Relaxed structures from a DFT study of these cases:
- cleavage on the (110) plane of WSi2 (I4/mmm); C11b structure
- the (110) surface of WSi2 (I4/mmm); C11b structure, cut between atomic planes 2.27 Å apart, with W and Si outermost on both sides

They can include metastable forms, forms that only their symmetry keeps from distorting, and reference structures, such as a clean host or a free molecule. Many lattices were held, and may come from another functional. Learned potentials proposed many of the starting structures, and made any amorphous part.

A slab (14 Si and 7 W atoms), relaxed in r2SCAN with the first 3 atoms held:
21
Lattice="4.5128 0 0 2.2286 3.9241 0 0 0 26.1" pbc="T T F"
W 0 0 13.061
Si 2.257 1.314 13.061
Si 4.483 2.61 13.061
Si 1.088 0.633 6.219
Si 5.653 3.291 6.219
W 3.37 1.962 6.367
W 0 0 8.549
Si 2.254 1.312 8.498
Si 4.487 2.612 8.498
Si 1.121 0.653 10.786
W 3.37 1.962 10.798
Si 5.619 3.271 10.786
Si 1.121 0.653 15.335
W 3.37 1.962 15.324
Si 5.619 3.271 15.335
W 0 0 17.572
Si 2.254 1.312 17.623
Si 4.487 2.612 17.623
W 3.37 1.962 19.755
Si 1.088 0.633 19.903
Si 5.653 3.291 19.903
